Relaxed point defects in SrBa3As4Li4 (P-3m1)

Each is one defect in a periodic cell, named by the atoms that it adds and removes. Nearby atoms may have rearranged, and its site needn't be the most stable one. Unless it was free, the lattice is the bulk crystal's, which may come from another functional.

One As vacancy (As27Ba21Li28Sr7, charge +3), loosely relaxed in r2SCAN:
83
Lattice="9.1895 7.9583 0 -2.2974 11.9375 0 0 0 17.3404" pbc="T T T"
Sr -0.004 0.025 0.031
Sr 2.271 3.956 0.032
Sr -0.005 7.954 0.038
Sr 4.595 7.958 0.039
Sr 2.29 11.939 0.038
Sr 6.917 11.926 0.032
Sr 4.594 15.912 0.032
Li 0.002 5.303 1.89
Li 4.587 5.299 1.859
Li 2.297 9.282 1.863
Li 6.89 9.283 1.894
Li -0.002 13.258 1.896
Li 4.601 13.257 1.861
Li 6.892 17.248 1.859
As -0.004 2.65 1.976
As 2.291 6.624 1.958
As 6.89 6.635 1.955
As -0.007 10.614 1.959
As 4.597 10.61 1.958
As 2.288 14.586 1.957
As 6.893 14.585 1.955
Ba 2.281 3.964 4.177
Ba -0.01 7.957 4.168
Ba 4.588 7.957 4.166
Ba 9.186 7.967 4.175
Ba 2.292 11.937 4.168
Ba 6.903 11.94 4.174
Ba 4.597 15.91 4.166
Li 2.281 6.649 6.349
Li 0.014 10.613 6.346
Li 4.577 10.592 6.345
Li -0.007 2.653 6.428
As 4.592 5.301 6.414
Li 6.862 6.623 6.372
As 2.293 9.284 6.403
As 4.593 13.264 6.417
Li 2.309 14.576 6.373
Li 6.89 14.615 6.375
As 6.883 17.244 6.416
As -0.006 5.295 6.487
As 6.895 9.286 6.482
As -0.012 13.271 6.487
Ba 2.423 4.056 8.535
Ba 6.754 12.02 8.528
Ba 6.904 19.733 8.528
Ba 0.01 7.985 8.575
Ba 4.558 7.958 8.578
Ba 2.303 11.913 8.575
Ba 4.599 15.907 8.637
Li 4.617 5.351 10.897
Li -0.007 5.72 10.892
As 2.303 6.601 10.897
As 6.953 6.636 10.896
Li 6.544 9.071 10.907
Li 2.296 9.283 10.901
As -0.031 10.62 10.898
As 4.617 10.625 10.899
Li 0.351 13.066 10.903
Li 4.542 13.25 10.894
As 6.865 14.528 10.898
As 2.259 14.64 10.899
Li 6.928 17.196 10.894
Ba 0.011 7.979 13.227
Ba 4.559 7.954 13.23
Ba 2.304 11.91 13.229
Ba 4.6 15.906 13.171
Ba 2.434 4.064 13.255
Ba 6.751 12.026 13.261
Ba 6.904 19.72 13.262
As -0.003 5.29 15.328
As 6.901 9.287 15.324
As -0.013 13.271 15.321
Li -0.005 2.651 15.438
As 4.596 5.301 15.4
As 2.297 9.282 15.408
As 4.594 13.262 15.396
As 6.89 17.241 15.397
Li 2.286 6.64 15.59
Li 6.874 6.627 15.562
Li 0.009 10.611 15.583
Li 4.586 10.598 15.586
Li 2.302 14.58 15.557
Li 6.892 14.603 15.565

One As vacancy (As27Ba21Li28Sr7, charge +1), relaxed in r2SCAN:
83
Lattice="9.1895 7.9583 0 -2.2974 11.9375 0 0 0 17.3404" pbc="T T T"
Sr -0.002 0.007 0.016
Sr 2.286 3.973 0.017
Sr 0 7.956 0.012
Sr 4.592 7.956 0.012
Sr 2.292 11.935 0.013
Sr 6.897 11.931 0.016
Sr 4.593 15.916 0.013
Li 0 5.304 1.885
Li 4.592 5.302 1.878
Li 2.298 9.282 1.877
Li 6.89 9.281 1.886
Li 0 13.26 1.889
Li 4.595 13.26 1.877
Li 6.894 17.243 1.875
As -0.004 2.652 1.975
As 2.293 6.629 1.968
As 6.89 6.631 1.967
As -0.003 10.61 1.969
As 4.593 10.61 1.968
As 2.293 14.588 1.967
As 6.89 14.587 1.967
Ba 2.291 3.976 4.197
Ba -0.002 7.956 4.197
Ba 4.589 7.954 4.198
Ba 9.186 7.959 4.196
Ba 2.291 11.935 4.197
Ba 6.892 11.936 4.196
Ba 4.592 15.916 4.193
Li -0.005 2.649 6.449
As 4.593 5.303 6.435
Li 2.291 6.646 6.415
Li 6.873 6.626 6.417
As 2.293 9.283 6.435
As 6.889 9.283 6.45
Li 0.006 10.602 6.41
Li 4.576 10.601 6.411
As -0.005 13.262 6.448
As 4.591 13.263 6.436
Li 2.302 14.581 6.408
Li 6.889 14.604 6.417
As 6.886 17.24 6.435
As -0.004 5.301 6.453
Ba 2.351 4.009 8.612
Ba 6.837 11.965 8.606
Ba 6.896 19.832 8.613
Ba 0.005 7.949 8.657
Ba 4.591 7.964 8.657
Ba 2.283 11.936 8.65
Ba 4.593 15.91 8.661
Li 4.603 5.319 10.897
Li -0.007 5.359 10.892
As 2.285 6.607 10.897
As 6.918 6.645 10.896
Li 2.289 9.289 10.898
Li 6.846 9.26 10.896
As -0.021 10.623 10.897
As 4.612 10.607 10.895
Li 0.047 13.238 10.895
Li 4.578 13.256 10.895
As 2.273 14.609 10.897
As 6.895 14.56 10.896
Li 6.901 17.228 10.895
Ba 0.005 7.949 13.144
Ba 4.593 7.964 13.144
Ba 2.285 11.934 13.15
Ba 4.594 15.912 13.141
Ba 2.357 4.015 13.181
Ba 6.832 11.969 13.188
Ba 6.895 19.823 13.181
Li -0.005 2.65 15.443
As -0.001 5.298 15.36
As 4.594 5.303 15.376
As 2.296 9.284 15.375
As 6.893 9.283 15.359
As -0.005 13.264 15.359
As 4.593 13.263 15.374
As 6.89 17.241 15.377
Li 2.293 6.643 15.498
Li 6.879 6.628 15.497
Li 0.005 10.605 15.501
Li 4.582 10.604 15.502
Li 2.299 14.584 15.502
Li 6.891 14.6 15.501

One Ba vacancy (As28Ba20Li28Sr7, charge -2), relaxed in r2SCAN:
83
Lattice="9.1895 7.9583 0 -2.2974 11.9375 0 0 0 17.3404" pbc="T T T"
Sr 2.294 11.94 0
Sr 6.889 11.931 0.001
Sr 4.602 15.914 0.001
Li 0 5.317 1.889
Li 4.586 5.295 1.891
Li 2.312 9.277 1.891
Li 6.889 9.28 1.928
Li 0.003 13.266 1.923
Li 4.597 13.26 1.934
Li 6.9 17.237 1.924
As -0.002 2.652 1.962
As 2.296 6.63 1.972
As 6.891 6.63 1.96
As 0.001 10.61 1.963
As 4.594 10.608 1.973
As 2.294 14.59 1.973
As 6.893 14.591 1.972
Ba 0 0 4.265
Ba 2.257 3.977 4.268
Ba 4.613 7.926 4.269
Ba 0.018 7.992 4.272
Ba 2.265 11.907 4.264
Ba 6.934 11.924 4.262
Ba 4.587 15.957 4.259
As 6.819 9.325 6.355
As 0.07 13.306 6.358
As 6.89 17.16 6.358
As 0.007 5.283 6.494
As 4.611 5.322 6.492
Li 2.294 6.63 6.515
As 2.271 9.287 6.493
Li 4.565 10.619 6.451
As 4.594 13.262 6.456
Li 2.316 14.61 6.454
Li 6.89 14.566 6.454
Li -0.001 2.34 6.733
Li 7.147 6.784 6.725
Li -0.275 10.764 6.732
Ba 2.276 3.941 8.672
Ba -0.018 7.992 8.674
Ba 4.633 7.961 8.671
Ba 2.255 11.932 8.659
Ba 6.91 11.902 8.658
Ba 4.616 15.951 8.66
Li 7.169 9.128 10.6
Li -0.256 13.108 10.611
Li 6.892 17.553 10.6
As 4.619 10.606 10.843
Li 4.597 13.262 10.819
As 2.28 14.571 10.844
As 6.884 14.609 10.843
Li 0 5.327 10.881
Li 4.576 5.283 10.879
As 2.298 6.63 10.88
Li 2.326 9.276 10.883
As 0.003 2.733 10.978
As 6.821 6.588 10.977
As 0.073 10.568 10.982
Ba 2.305 3.936 13.078
Ba -0.043 7.97 13.072
Ba 4.626 7.985 13.072
Ba -2.296 11.934 13.07
Ba 6.874 11.901 13.064
Ba 2.275 11.967 13.066
Ba 4.636 15.917 13.067
Li -0.007 2.655 15.409
As -0.001 5.302 15.361
As 4.598 5.303 15.36
Li 2.295 6.632 15.403
Li 6.889 6.626 15.413
As 2.298 9.284 15.36
As 6.891 9.282 15.37
Li 0.003 10.613 15.406
Li 4.579 10.616 15.444
As 0.001 13.263 15.372
As 4.595 13.262 15.361
Li 2.306 14.598 15.442
Li 6.892 14.576 15.443
As 6.893 17.24 15.372
Sr 2.29 3.977 17.334
Sr 0.003 7.963 17.334
Sr 4.597 7.952 17.336
Sr -2.296 11.936 17.337

One Ba vacancy (As28Ba20Li28Sr7, charge -1, atomic moments summing to 0.5 μB), relaxed in r2SCAN:
83
Lattice="9.1895 7.9583 0 -2.2974 11.9375 0 0 0 17.3404" pbc="T T T"
Sr 2.302 11.941 0.001
Sr 6.885 11.936 -0.001
Sr 4.597 15.908 0.001
Li -0.002 5.317 1.883
Li 4.586 5.298 1.885
Li 2.306 9.281 1.882
Li 6.886 9.282 1.902
Li 0.001 13.269 1.9
Li 4.594 13.262 1.934
Li 6.896 17.237 1.901
As -0.002 2.652 1.956
As 2.297 6.632 1.976
As 6.892 6.631 1.956
As -0.002 10.612 1.957
As 4.594 10.608 1.974
As 2.294 14.59 1.972
As 6.892 14.59 1.971
Ba 2.254 3.98 4.248
Ba 4.605 7.934 4.246
Ba 9.187 7.959 4.239
Ba 2.266 11.91 4.245
Ba 6.925 11.928 4.241
Ba 4.584 15.957 4.243
Ba 0.016 7.993 4.253
As 6.81 9.329 6.363
Li 4.564 10.616 6.444
As 0.071 13.313 6.363
Li 2.321 14.607 6.444
Li 6.893 14.561 6.444
As 6.888 17.159 6.363
As 0.003 5.283 6.492
As 4.613 5.328 6.491
Li 2.3 6.628 6.499
As 2.263 9.29 6.495
As 4.591 13.264 6.455
Li 7.172 6.793 6.748
Li 0.001 2.309 6.758
Li -0.281 10.768 6.752
Ba 2.278 3.949 8.676
Ba -0.015 7.984 8.675
Ba 4.623 7.958 8.675
Ba 2.266 11.935 8.659
Ba 6.906 11.91 8.66
Ba 4.614 15.943 8.659
Li 7.174 9.124 10.581
Li -0.28 13.1 10.589
Li 6.891 17.586 10.576
As 4.628 10.602 10.84
Li 4.591 13.265 10.836
As 2.279 14.564 10.844
As 6.888 14.609 10.843
Li -0.002 5.332 10.89
Li 4.571 5.286 10.89
As 2.3 6.629 10.88
Li 2.327 9.278 10.89
As 0.004 2.734 10.971
As 6.821 6.581 10.971
As 0.081 10.564 10.972
Ba 2.307 3.934 13.091
Ba -0.034 7.967 13.094
Ba 4.624 7.982 13.09
Ba -2.291 11.934 13.097
Ba 6.876 11.899 13.08
Ba 2.283 11.96 13.089
Ba 4.638 15.913 13.086
Li -0.004 2.655 15.432
As -0.001 5.303 15.363
As 4.598 5.302 15.363
Li 2.298 6.63 15.401
Li 6.89 6.624 15.436
As 2.298 9.284 15.361
As 6.893 9.281 15.378
Li 0.006 10.611 15.432
As 0 13.262 15.379
As 4.595 13.261 15.358
Li 2.306 14.595 15.448
As 6.893 17.24 15.379
Li 4.585 10.612 15.452
Li 6.894 14.575 15.45
Sr 2.295 3.984 17.333
Sr 0.007 7.957 17.335
Sr 4.589 7.952 17.334
Sr -2.297 11.936 17.336

One interstitial As atom (As29Ba21Li28Sr7, charge +1, atomic moments summing to 1 μB), loosely relaxed in r2SCAN:
85
Lattice="9.1895 7.9583 0 -2.2974 11.9375 0 0 0 17.3404" pbc="T T T"
Li 4.602 5.294 1.711
Li 2.301 9.268 1.686
Li 6.896 9.275 1.706
Li 4.63 13.255 1.723
Li -0.01 5.328 1.753
As 4.634 10.58 1.833
Li 6.879 17.207 1.77
As 0.001 2.649 1.935
As 6.867 6.6 1.866
As 2.302 6.659 1.852
As 0 10.59 1.917
As 2.311 14.581 1.915
As 6.893 14.581 1.943
Li 0.006 13.252 2.191
Ba 2.59 11.76 4.038
Ba 2.293 4.28 4.062
Ba 8.936 7.802 4.072
Ba 4.597 7.946 4.135
Ba -0.021 8.021 4.167
Ba 6.97 11.925 4.17
Ba 4.546 15.845 4.167
As 0.055 13.238 5.21
Li 0.103 2.59 6.395
As 0.025 5.31 6.41
As 4.554 5.295 6.413
Li 6.837 6.574 6.42
Li 2.281 6.692 6.426
As 6.913 9.243 6.41
As 2.317 9.314 6.412
Li 4.66 10.583 6.432
Li -0.005 10.729 6.398
As 4.59 13.228 6.411
Li 2.181 14.524 6.393
Li 6.89 14.582 6.407
As 6.871 17.249 6.411
As -0.046 13.258 7.49
Ba -0.031 8.017 8.643
Ba 6.969 11.92 8.643
Ba 4.548 15.849 8.643
Ba 4.591 7.949 8.676
Ba 2.29 4.244 8.79
Ba 8.941 7.805 8.799
Ba 2.518 11.808 8.768
Li -0.001 13.255 10.693
As -0.013 2.654 10.901
Li -0.033 5.329 10.94
As 2.299 6.667 10.942
As -0.007 10.584 10.897
As 4.621 10.583 10.935
Li 4.637 13.262 10.933
As 2.312 14.586 10.896
As 6.891 14.578 10.876
Li 6.877 17.184 10.942
Li 4.611 5.304 10.964
As 6.852 6.597 10.951
Li 2.294 9.264 10.95
Li 6.872 9.291 10.97
Ba 2.295 3.951 13.113
Ba 0.002 7.939 13.137
Ba -2.273 11.935 13.109
Ba 2.282 11.939 13.114
Ba 6.885 11.93 13.136
Ba 4.599 15.905 13.136
Ba 4.59 7.951 13.171
As -0.001 13.255 15.303
Li -0.006 2.639 15.403
As -0.002 5.291 15.358
As 4.598 5.288 15.359
As 2.29 9.278 15.364
As 6.903 9.278 15.364
Li 0.002 10.594 15.415
As 4.594 13.26 15.358
Li 2.303 14.588 15.421
Li 6.891 14.578 15.446
As 6.898 17.232 15.351
Li 2.29 6.594 15.503
Li 6.922 6.63 15.474
Li 4.575 10.621 15.517
Sr 2.292 3.888 17.306
Sr 4.604 7.94 17.262
Sr -0.017 7.958 17.284
Sr 6.915 11.936 17.284
Sr -2.223 11.956 17.309
Sr 2.226 11.976 17.304
Sr 4.6 15.899 17.28

One interstitial As atom (As29Ba21Li28Sr7, charge +3), loosely relaxed in r2SCAN:
85
Lattice="9.1895 7.9583 0 -2.2974 11.9375 0 0 0 17.3404" pbc="T T T"
Li -0.018 13.233 0.231
As 0.169 2.528 1.828
As 0.013 10.862 1.78
As 2.079 14.465 1.799
Li 0.013 5.329 1.998
Li 4.534 5.351 1.98
Li 6.888 9.2 2.022
Li 2.384 9.291 1.951
Li 4.642 13.213 1.999
As 6.888 14.587 2.031
Li 6.845 17.228 1.995
As 6.854 6.56 2.064
As 2.254 6.681 2.053
As 4.671 10.614 2.057
As 0.011 13.255 2.62
Ba 0.013 7.925 4.35
Ba 4.586 7.945 4.319
Ba 2.308 4.027 4.448
Ba 9.147 7.921 4.448
Ba 2.355 11.882 4.444
Ba 6.874 11.934 4.351
Ba 4.611 15.918 4.357
As 0 5.303 6.474
As 4.597 5.289 6.49
As 2.29 9.273 6.495
As 6.897 9.276 6.484
As 4.606 13.249 6.469
As 6.89 17.226 6.47
Li -0.004 2.647 6.604
Li 2.304 6.64 6.58
Li 6.869 6.617 6.569
Li -0.002 10.597 6.608
Li 4.607 10.58 6.574
As 0.001 13.255 6.583
Li 2.302 14.578 6.598
Li 6.891 14.581 6.552
Ba 4.598 7.946 8.749
Ba 2.304 3.97 8.77
Ba -0.006 7.948 8.76
Ba 2.299 11.927 8.765
Ba 6.891 11.931 8.761
Ba 4.599 15.904 8.754
Ba 6.891 19.881 8.769
As 0.002 2.647 10.911
Li 0.008 5.308 10.94
Li 4.599 5.291 10.925
As 2.296 6.63 10.929
As 6.888 6.613 10.939
Li 2.299 9.278 10.917
Li 6.9 9.273 10.935
As 0 10.597 10.912
As 4.606 10.598 10.932
Li 4.606 13.243 10.938
Li 0.006 13.253 10.909
As 2.304 14.578 10.918
As 6.894 14.58 10.931
Li 6.885 17.229 10.937
Ba 2.299 3.977 13.107
Ba 4.589 7.949 13.078
Ba -0.012 7.996 13.117
Ba -2.292 11.927 13.108
Ba 2.293 11.923 13.108
Ba 6.938 11.923 13.109
Ba 4.57 15.873 13.112
Li 6.83 6.603 15.246
As 0.001 13.262 15.221
Li 2.31 6.689 15.28
Li 4.641 10.56 15.262
As -0.003 5.322 15.379
As 4.592 5.305 15.391
As 2.306 9.277 15.399
As 6.885 9.268 15.363
As 4.621 13.25 15.38
Li 6.89 14.584 15.361
As 6.877 17.221 15.391
Li 0.025 2.626 15.511
Li 2.263 14.571 15.522
Li -0.003 10.648 15.553
Sr 2.28 4.271 17.277
Sr 8.899 7.796 17.28
Sr -0.003 7.886 17.285
Sr 4.608 7.949 17.327
Sr 2.578 11.791 17.274
Sr 6.848 11.951 17.282
Sr 4.644 15.941 17.282

One interstitial As atom (As29Ba21Li28Sr7, charge -3), loosely relaxed in r2SCAN:
85
Lattice="9.1895 7.9583 0 -2.2974 11.9375 0 0 0 17.3404" pbc="T T T"
Li 4.597 5.287 1.697
Li 2.293 9.273 1.678
Li 6.89 9.275 1.686
As -0.059 2.68 1.787
Li -0.014 5.322 1.786
As 6.848 6.595 1.825
As 2.296 6.665 1.822
As -0.009 10.532 1.767
As 4.634 10.576 1.81
Li 4.631 13.25 1.756
As 2.36 14.606 1.776
Li 6.878 17.205 1.763
As 6.889 14.58 1.963
Li 0.006 13.245 2.287
Ba 9.007 7.848 4.042
Ba 2.492 11.83 4.043
Ba 2.296 4.169 4.055
Ba 4.595 7.948 4.148
Ba -0.016 8.093 4.208
Ba 7.01 11.882 4.207
Ba 4.496 15.834 4.201
As 0.008 13.239 4.899
Li 0.416 2.382 6.405
As 0.022 5.337 6.404
As 4.57 5.313 6.406
Li 6.877 6.617 6.417
Li 2.285 6.653 6.414
As 6.901 9.248 6.407
As 2.326 9.3 6.407
Li 4.614 10.599 6.416
Li 0.007 11.084 6.396
As 4.606 13.227 6.412
Li 1.893 14.343 6.406
Li 6.888 14.59 6.406
As 6.849 17.243 6.409
As 0.011 13.248 7.886
Ba -0.015 8.074 8.604
Ba 7.011 11.887 8.602
Ba 4.495 15.836 8.607
Ba 4.594 7.941 8.659
Ba 2.291 4.168 8.791
Ba 9.043 7.862 8.792
Ba 2.462 11.849 8.788
Li 0.014 13.256 10.545
As 6.893 14.581 10.844
Li -0.024 5.333 10.928
Li 4.648 13.259 10.937
Li 6.876 17.191 10.926
As -0.066 2.687 11.035
Li 4.61 5.298 10.988
As 6.85 6.598 10.965
As 2.301 6.676 10.972
Li 2.298 9.265 10.989
Li 6.887 9.282 10.985
As -0.006 10.53 11.041
As 4.64 10.574 10.973
As 2.375 14.608 11.045
Ba 2.29 3.925 13.096
Ba -0.004 7.931 13.124
Ba 4.598 7.95 13.149
Ba -2.256 11.941 13.104
Ba 6.878 11.934 13.13
Ba 2.265 11.953 13.105
Ba 4.606 15.919 13.127
As -0.007 5.291 15.337
As 4.593 5.295 15.335
As 2.298 9.269 15.345
As 6.893 9.27 15.344
As -0.002 13.254 15.304
As 4.599 13.26 15.344
As 6.894 17.224 15.346
Li 6.887 14.58 15.432
Li -0.021 2.643 15.455
Li 2.287 6.59 15.481
Li 6.917 6.632 15.494
Li 0.004 10.581 15.476
Li 4.569 10.619 15.518
Li 2.302 14.597 15.46
Sr 2.28 3.887 17.311
Sr -0.014 7.931 17.289
Sr 4.59 7.935 17.27
Sr 6.901 11.944 17.289
Sr -2.224 11.958 17.309
Sr 2.228 11.98 17.31
Sr 4.603 15.898 17.288

One interstitial As atom (As29Ba21Li28Sr7, charge +2, atomic moments summing to 0.5 μB), relaxed in r2SCAN:
85
Lattice="9.1895 7.9583 0 -2.2974 11.9375 0 0 0 17.3404" pbc="T T T"
Sr 4.597 7.948 0.003
Li -0.015 13.18 0.134
As 0.004 10.686 1.819
As 0.018 2.616 1.88
As 2.259 14.551 1.86
Li -0.01 5.331 2.001
Li 4.574 5.343 1.993
Li 6.861 9.232 2.04
Li 2.343 9.276 1.982
Li 4.639 13.23 2.015
As 6.896 14.597 2.031
Li 6.867 17.225 2
As 6.866 6.59 2.071
As 2.274 6.653 2.059
As 4.635 10.609 2.07
As 0.022 13.276 2.422
Ba 0.007 7.927 4.335
Ba 4.585 7.944 4.32
Ba 6.879 11.94 4.341
Ba 4.618 15.923 4.335
Ba 2.3 3.973 4.411
Ba -2.281 11.94 4.4
Ba 2.299 11.924 4.407
As 0 5.299 6.476
As 4.599 5.291 6.49
Li 2.3 6.629 6.543
Li 6.886 6.627 6.525
As 2.29 9.278 6.491
As 6.898 9.28 6.48
Li 4.596 10.594 6.532
As 4.598 13.257 6.473
Li 6.891 14.585 6.532
As 6.895 17.235 6.471
Li -0.006 2.65 6.601
Li -0.004 10.596 6.605
As 0.001 13.256 6.616
Li 2.302 14.586 6.598
Ba -0.003 7.941 8.743
Ba 4.599 7.948 8.729
Ba 6.887 11.933 8.743
Ba 4.603 15.912 8.74
Ba 2.299 3.98 8.758
Ba 2.306 11.925 8.756
Ba 6.882 19.881 8.756
As -0.002 2.649 10.914
Li 0.005 5.309 10.934
Li 4.601 5.292 10.921
As 2.296 6.633 10.932
As 6.887 6.612 10.94
Li 2.299 9.275 10.918
Li 6.898 9.274 10.933
As -0.001 10.595 10.914
As 4.607 10.597 10.937
Li 4.608 13.247 10.937
Li 0.004 13.254 10.909
As 2.307 14.581 10.916
As 6.894 14.581 10.932
Li 6.886 17.226 10.936
Ba 2.301 3.985 13.109
Ba 4.588 7.943 13.087
Ba -0.014 7.992 13.129
Ba 2.302 11.921 13.11
Ba 6.94 11.927 13.12
Ba 4.57 15.87 13.125
Ba 6.89 19.878 13.11
As 0.001 13.261 15.173
Li 6.832 6.598 15.282
Li 2.306 6.675 15.316
Li 4.64 10.563 15.281
As 0.004 5.317 15.382
As 4.586 5.303 15.39
As 2.313 9.276 15.386
As 6.884 9.261 15.365
As 4.621 13.239 15.375
Li 6.892 14.581 15.4
As 6.869 17.225 15.384
Li 0.021 2.627 15.521
Li 2.272 14.568 15.539
Li -0.005 10.637 15.569
Sr 2.287 4.231 17.336
Sr 8.9 7.805 17.332
Sr 0 7.905 17.315
Sr 2.575 11.79 17.323
Sr 6.861 11.943 17.312
Sr 4.632 15.925 17.319

One interstitial As atom (As29Ba21Li28Sr7, charge -2, atomic moments summing to 0.4 μB), loosely relaxed in r2SCAN:
85
Lattice="9.1895 7.9583 0 -2.2974 11.9375 0 0 0 17.3404" pbc="T T T"
Li 4.594 5.291 1.699
Li 2.297 9.275 1.69
Li 6.893 9.273 1.695
As -0.037 2.665 1.832
Li -0.009 5.322 1.777
As 6.855 6.601 1.837
As 2.293 6.662 1.835
As -0.007 10.559 1.818
As 4.63 10.579 1.823
Li 4.628 13.247 1.751
As 2.337 14.594 1.819
Li 6.875 17.21 1.769
As 6.89 14.581 1.951
Li 0.005 13.251 2.241
Ba 2.294 4.181 4.072
Ba 9.013 7.847 4.066
Ba 4.587 7.949 4.135
Ba 2.489 11.83 4.06
Ba -0.02 8.067 4.193
Ba 6.996 11.896 4.193
Ba 4.507 15.836 4.186
As 0.005 13.246 5.117
Li 0.279 2.477 6.406
As 0.027 5.328 6.408
As 4.565 5.301 6.41
Li 6.857 6.6 6.418
Li 2.286 6.672 6.419
As 6.906 9.248 6.411
As 2.32 9.307 6.409
Li 4.633 10.592 6.415
Li 0.007 10.923 6.406
As 4.605 13.233 6.408
Li 2.024 14.418 6.402
Li 6.891 14.588 6.408
As 6.863 17.247 6.408
As 0.009 13.251 7.672
Ba -0.02 8.063 8.624
Ba 6.998 11.902 8.622
Ba 4.513 15.837 8.625
Ba 4.59 7.949 8.677
Ba 2.292 4.166 8.766
Ba 9.034 7.853 8.77
Ba 2.476 11.843 8.771
Li 0.009 13.252 10.595
Li -0.021 5.332 10.933
Li 4.642 13.254 10.942
As 6.891 14.58 10.858
Li 6.874 17.193 10.934
As -0.039 2.671 10.989
Li 4.606 5.297 10.98
As 6.853 6.599 10.961
As 2.297 6.669 10.962
Li 2.298 9.267 10.984
Li 6.888 9.279 10.984
As -0.006 10.554 10.999
As 4.635 10.575 10.972
As 2.346 14.595 10.999
Ba 2.292 3.93 13.101
Ba 0.002 7.938 13.133
Ba -2.257 11.936 13.104
Ba 2.267 11.95 13.108
Ba 6.885 11.931 13.137
Ba 4.599 15.91 13.136
Ba 4.59 7.944 13.165
As -0.004 5.29 15.342
As 4.595 5.29 15.343
As 2.294 9.272 15.343
As 6.897 9.275 15.342
As -0.001 13.253 15.302
As 4.597 13.258 15.346
As 6.897 17.227 15.342
Li -0.013 2.641 15.432
Li 0.004 10.589 15.441
Li 2.299 14.59 15.443
Li 6.889 14.58 15.429
Li 2.288 6.591 15.488
Li 6.918 6.631 15.485
Li 4.569 10.62 15.5
Sr 2.283 3.886 17.308
Sr -0.015 7.948 17.283
Sr 4.594 7.943 17.26
Sr 6.905 11.936 17.281
Sr -2.223 11.957 17.303
Sr 2.23 11.975 17.303
Sr 4.598 15.896 17.281

One interstitial Ba atom (As28Ba22Li28Sr7, charge +2), loosely relaxed in r2SCAN:
85
Lattice="9.1895 7.9583 0 -2.2974 11.9375 0 0 0 17.3404" pbc="T T T"
Li 0.003 13.259 0.44
As -0.032 2.663 1.74
As -0.004 10.557 1.748
As 2.33 14.594 1.762
Li -0.025 5.316 1.893
Li 4.606 5.303 1.867
Li 2.301 9.266 1.872
Li 6.884 9.279 1.869
Li 4.628 13.264 1.888
Li 6.89 17.199 1.887
As 6.85 6.593 2.014
As 2.292 6.674 2.015
As 4.645 10.583 2.019
As 6.893 14.582 2.034
Ba 0.003 13.247 3.232
Ba -0.024 8.007 4.235
Ba 6.961 11.92 4.241
Ba 4.551 15.85 4.234
Ba 4.592 7.949 4.278
Ba 2.303 4.429 4.42
Ba 8.786 7.723 4.424
Ba 2.703 11.714 4.423
As -0.004 13.254 6.422
Li 0.013 2.644 6.48
As -0.003 5.34 6.481
As 4.584 5.305 6.521
As 2.304 9.285 6.521
As 6.89 9.269 6.521
Li -0.01 10.621 6.473
As 4.634 13.244 6.486
Li 2.283 14.574 6.481
Li 6.891 14.586 6.481
As 6.858 17.212 6.488
Li 6.813 6.565 6.696
Li 2.279 6.72 6.683
Li 4.678 10.571 6.699
Ba -0.043 7.972 8.749
Ba 4.593 15.86 8.75
Ba 2.294 3.966 8.755
Ba 4.594 7.948 8.784
Ba -2.29 11.934 8.759
Ba 2.29 11.941 8.758
Ba 6.936 11.959 8.751
As 0.013 2.645 10.91
Li 4.595 5.282 10.924
As 2.292 6.626 10.913
As 6.895 6.615 10.909
Li 2.292 9.285 10.928
Li 6.909 9.278 10.926
As -0.004 10.613 10.91
As 4.603 10.608 10.907
Li 0.003 13.257 10.946
As 2.293 14.572 10.91
As 6.894 14.583 10.947
Li 0.018 5.318 10.962
Li 4.609 13.234 10.958
Li 6.872 17.236 10.961
Ba 4.599 7.948 13.089
Ba -0.013 8.006 13.14
Ba 6.948 11.911 13.137
Ba 4.554 15.867 13.139
Ba 2.303 3.95 13.153
Ba -2.281 11.936 13.156
Ba 2.286 11.938 13.153
As 0.005 5.319 15.345
Li 6.837 6.595 15.296
Li 2.303 6.682 15.293
As 6.883 9.253 15.348
Li 4.645 10.566 15.291
As 0.004 13.254 15.336
As 4.585 5.314 15.355
As 2.322 9.274 15.354
As 4.616 13.239 15.35
Li 6.89 14.579 15.364
As 6.873 17.22 15.351
Li 0.023 2.627 15.637
Li 0.001 10.631 15.644
Li 2.269 14.57 15.632
Sr 2.292 4.242 17.303
Sr 8.956 7.809 17.298
Sr -0.008 7.902 17.297
Sr 4.597 7.948 17.312
Sr 2.538 11.797 17.298
Sr 6.861 11.955 17.299
Sr 4.634 15.915 17.3
